Relaxed point defects in Bi3InSe6 (R3m)

Each is one defect in a periodic cell, named by the atoms that it adds and removes. Nearby atoms may have rearranged, and its site needn't be the most stable one. Unless it was free, the lattice is the bulk crystal's, which may come from another functional.

Cl in place of one Se atom (Bi21ClIn7Se41, charge +1), relaxed in r2SCAN+rVV10:
70
Lattice="-8.1896 -7.0924 0 2.0474 -10.6386 0 0 -2.3641 19.3583" pbc="T T T"
Se -6.158 -13.015 1.53
Se -2.058 -12.997 1.519
Se -4.109 -9.455 1.527
Se -0.005 -9.441 1.53
Se -6.17 -5.9 1.527
Se -2.063 -5.906 1.522
Se -0.014 -2.361 1.518
Se -4.043 -11.85 4.339
Se 0.048 -11.801 4.329
Se -6.152 -8.29 4.337
Se -2.023 -8.249 4.343
Se 0.036 -4.766 4.328
Se -4.102 -4.722 4.331
Cl -6.121 -15.373 4.474
Bi -2.026 -3.548 5.842
Bi -6.107 -10.667 5.893
Bi -2.019 -10.607 5.897
Bi -4.116 -7.099 5.897
Bi -6.129 -17.843 6.031
Bi -3.985 -14.128 6.03
Bi -0.079 -7.043 6.036
Se -2.059 -13.039 7.809
Se -2.002 -5.915 7.814
Se 0.006 -2.335 7.808
Se -4.073 -16.556 7.888
Se -6.132 -13 7.881
Se -4.084 -9.461 7.872
Se 0.006 -9.467 7.878
Bi -6.136 -15.372 9.824
Bi -4.099 -11.815 9.831
Bi -6.116 -8.279 9.833
Bi -2.048 -8.296 9.835
Bi -2.066 -15.367 9.888
Bi 0.027 -11.808 9.886
Bi 0.015 -4.759 9.896
Se -6.154 -17.733 11.42
Se -4.102 -14.193 11.419
Se -6.133 -10.647 11.422
Se -2.047 -10.636 11.417
Se -4.101 -7.103 11.418
Se -0.002 -7.094 11.426
Se -2.048 -3.55 11.432
Se -4.105 -16.544 14.291
Se -6.149 -12.994 14.29
Se -2.057 -12.995 14.284
Se -4.104 -9.451 14.292
Se -0.01 -9.447 14.295
Se -2.062 -5.905 14.294
Se -0.009 -2.359 14.295
In -6.148 -15.356 15.57
In -2.059 -15.355 15.576
In -4.1 -11.813 15.572
In -0.012 -11.813 15.571
In -6.15 -8.268 15.574
In -2.059 -8.267 15.577
In -0.011 -4.723 15.573
Se -6.137 -17.73 17.335
Se -4.089 -14.184 17.338
Se 0.002 -14.187 17.336
Se -6.135 -10.641 17.338
Se -2.046 -10.638 17.337
Se -4.089 -7.094 17.338
Se 0.006 -7.089 17.335
Bi -4.106 -16.552 19.307
Bi -6.152 -13.014 19.316
Bi -2.05 -13.002 19.315
Bi 2.036 -13.001 19.307
Bi -4.111 -9.457 19.316
Bi -0.011 -9.459 19.307
Bi -2.057 -5.914 19.306

Cl in place of one Se atom (Bi21ClIn7Se41, charge -1), relaxed in r2SCAN+rVV10:
70
Lattice="-8.1896 -7.0924 0 2.0474 -10.6386 0 0 -2.3641 19.3583" pbc="T T T"
Bi -4.06 -14.155 0.003
Bi -0.043 -7.05 0.014
Bi -0.007 -0.059 0.021
Se -2.073 -13.066 1.534
Se -6.158 -13.031 1.549
Se -4.093 -9.507 1.534
Se -0.012 -9.503 1.538
Se -6.147 -5.98 1.546
Se -2.039 -5.943 1.55
Se -0.031 -2.382 1.541
Se -6.115 -15.402 4.344
Se -4.067 -11.854 4.349
Se 0.025 -11.859 4.354
Se -6.113 -8.31 4.353
Se -2.019 -8.31 4.35
Se -4.064 -4.765 4.353
Se 0.029 -4.754 4.352
Bi -6.12 -17.757 5.938
Bi -4.074 -14.21 5.938
Bi -6.119 -10.667 5.944
Bi -2.027 -10.668 5.942
Bi -4.072 -7.12 5.943
Bi 0.021 -7.122 5.936
Bi -2.026 -3.575 5.945
Se -4.075 -16.576 7.876
Se -6.122 -13.031 7.88
Se -2.034 -13.032 7.88
Se -4.076 -9.488 7.884
Se 0.015 -9.482 7.875
Se -2.029 -5.942 7.883
Se 0.02 -2.396 7.877
Bi -6.133 -15.389 9.841
Bi 0.017 -11.839 9.842
Bi -6.132 -8.289 9.846
Bi -2.037 -8.294 9.849
Bi 0.013 -4.748 9.849
Bi -4.082 -11.84 9.852
Bi -4.081 -4.743 9.851
Se -6.139 -17.752 11.424
Se -4.099 -14.215 11.422
Se -6.141 -10.652 11.427
Se -2.033 -10.666 11.425
Se -4.092 -7.11 11.427
Se 0.007 -7.119 11.425
Se -2.034 -3.562 11.431
Se -2.107 -12.978 14.218
Se -4.02 -9.389 14.224
Se -4.137 -16.503 14.33
Se -6.147 -12.852 14.25
Se 0.048 -9.385 14.324
Se -2.039 -5.819 14.261
Se -0.002 -2.238 14.36
In -6.126 -15.163 15.522
In -0.108 -11.775 15.492
In -6.038 -8.247 15.537
In -2.052 -15.302 15.571
In -4.072 -11.711 15.567
In -2.017 -8.154 15.555
In -0.014 -4.626 15.593
Se -1.999 -10.755 17.347
Cl -6.155 -17.795 17.428
Se -4.13 -14.266 17.368
Se -0.009 -14.259 17.351
Se -6.115 -10.685 17.363
Se -4.114 -7.183 17.354
Se 0.026 -7.16 17.356
Bi -6.116 -13.002 19.316
Bi -2.039 -12.972 19.301
Bi -4.116 -9.456 19.332
Bi -2.056 -5.898 19.303

Cl in place of one Se atom (Bi21ClIn7Se41, charge +1), relaxed in HSE06:
70
Lattice="-8.1896 -7.0924 0 2.0474 -10.6386 0 0 -2.3641 19.3583" pbc="T T T"
Se -6.16 -12.996 1.478
Se -2.06 -12.998 1.488
Se -4.111 -9.454 1.495
Se -0.016 -9.453 1.477
Se -6.157 -5.909 1.482
Se -2.068 -5.904 1.488
Se -0.017 -2.362 1.488
Se -4.038 -11.833 4.372
Se 0.04 -11.812 4.361
Se -6.133 -8.302 4.369
Se -2.035 -8.257 4.376
Se -4.084 -4.73 4.356
Se 0.035 -4.749 4.361
Cl -6.119 -15.373 4.532
Bi -6.106 -10.662 5.903
Bi -2.021 -10.612 5.907
Bi -4.111 -7.099 5.907
Bi -2.029 -3.55 5.854
Bi -6.123 -17.867 6.031
Bi -3.958 -14.116 6.029
Bi -0.098 -7.03 6.037
Se -2.066 -13.043 7.811
Se -1.998 -5.919 7.812
Se 0.008 -2.328 7.807
Se -4.074 -16.555 7.886
Se -6.127 -13.002 7.875
Se -4.083 -9.461 7.875
Se 0.009 -9.465 7.871
Bi -6.138 -15.373 9.809
Bi -4.1 -11.811 9.816
Bi -6.11 -8.28 9.816
Bi -2.049 -8.298 9.817
Bi -2.063 -15.373 9.872
Bi 0.024 -11.808 9.871
Bi 0.016 -4.758 9.88
Se -6.162 -17.743 11.375
Se -4.093 -14.196 11.373
Se -6.135 -10.649 11.385
Se -2.045 -10.634 11.38
Se -4.102 -7.102 11.382
Se -0.008 -7.083 11.384
Se -2.048 -3.55 11.395
Se -4.104 -16.548 14.329
Se -6.15 -12.994 14.325
Se -2.06 -12.992 14.329
Se -4.105 -9.447 14.324
Se -0.011 -9.444 14.328
Se -2.058 -5.903 14.326
Se -0.014 -2.358 14.327
In -6.15 -15.355 15.584
In -2.059 -15.356 15.588
In -4.108 -11.806 15.589
In -0.013 -11.808 15.585
In -6.155 -8.271 15.589
In -2.061 -8.264 15.589
In -0.012 -4.72 15.588
Se -4.085 -14.185 17.347
Se 0.001 -14.183 17.349
Se -2.044 -10.639 17.349
Se 0.009 -7.089 17.348
Se -6.135 -17.73 17.352
Se -6.138 -10.642 17.354
Se -4.091 -7.098 17.351
Bi -4.107 -16.554 19.304
Bi -6.153 -13.003 19.306
Bi -2.062 -13.006 19.305
Bi -4.108 -9.465 19.304
Bi -0.014 -9.461 19.304
Bi -2.059 -5.914 19.298
Bi -0.008 -2.366 19.302

Cl in place of one Se atom (Bi21ClIn7Se41, atomic moments summing to 0.6 μB), relaxed in HSE06:
70
Lattice="-8.1896 -7.0924 0 2.0474 -10.6386 0 0 -2.3641 19.3583" pbc="T T T"
Se -6.164 -13.013 1.48
Se -2.061 -12.999 1.474
Se -4.118 -9.467 1.48
Se -0.027 -9.46 1.481
Se -6.177 -5.915 1.482
Se -2.071 -5.914 1.479
Se -0.012 -2.367 1.474
Se -4.021 -11.839 4.4
Se 0.065 -11.801 4.372
Se -6.131 -8.291 4.383
Se -2.021 -8.252 4.4
Se 0.055 -4.751 4.386
Se -4.084 -4.72 4.39
Cl -6.135 -15.36 4.496
Bi -6.091 -10.655 5.92
Bi -2.003 -10.611 5.931
Bi -4.111 -7.098 5.933
Bi -2.003 -3.541 5.867
Bi -6.117 -17.855 6.047
Bi -3.969 -14.134 6.043
Bi -0.072 -7.047 6.054
Se -2.051 -13.047 7.812
Se -1.991 -5.923 7.826
Se 0.016 -2.325 7.825
Se -4.056 -16.56 7.905
Se -6.126 -13.005 7.881
Se -4.064 -9.456 7.888
Se 0.027 -9.464 7.893
Bi -6.112 -15.367 9.823
Bi -4.086 -11.813 9.819
Bi -6.116 -8.286 9.834
Bi -2.034 -8.287 9.838
Bi -2.035 -15.363 9.873
Bi 0.02 -11.82 9.887
Bi 0.035 -4.739 9.879
Se -6.151 -17.746 11.37
Se -4.074 -14.191 11.377
Se -6.122 -10.662 11.397
Se -2.059 -10.639 11.379
Se -4.087 -7.102 11.373
Se 0.025 -7.093 11.381
Se -2.024 -3.565 11.408
Se -4.103 -16.53 14.316
Se -6.147 -12.977 14.318
Se -2.05 -12.98 14.312
Se -4.099 -9.433 14.316
Se -0.006 -9.431 14.32
Se -2.06 -5.887 14.319
Se -0.003 -2.342 14.319
In -6.146 -15.34 15.574
In -2.059 -15.339 15.578
In -4.098 -11.795 15.576
In -0.006 -11.796 15.577
In -6.147 -8.251 15.579
In -2.055 -8.25 15.579
In -0.012 -4.707 15.576
Se -6.141 -17.744 17.344
Se -4.1 -14.207 17.343
Se -0.006 -14.204 17.343
Se -6.144 -10.653 17.344
Se -2.052 -10.648 17.34
Se -4.093 -7.11 17.347
Se -0.003 -7.11 17.339
Bi -4.111 -16.547 19.295
Bi -6.154 -13.006 19.291
Bi -2.057 -12.998 19.288
Bi 2.032 -12.997 19.289
Bi -4.113 -9.453 19.298
Bi -0.016 -9.455 19.295
Bi -2.059 -5.908 19.291
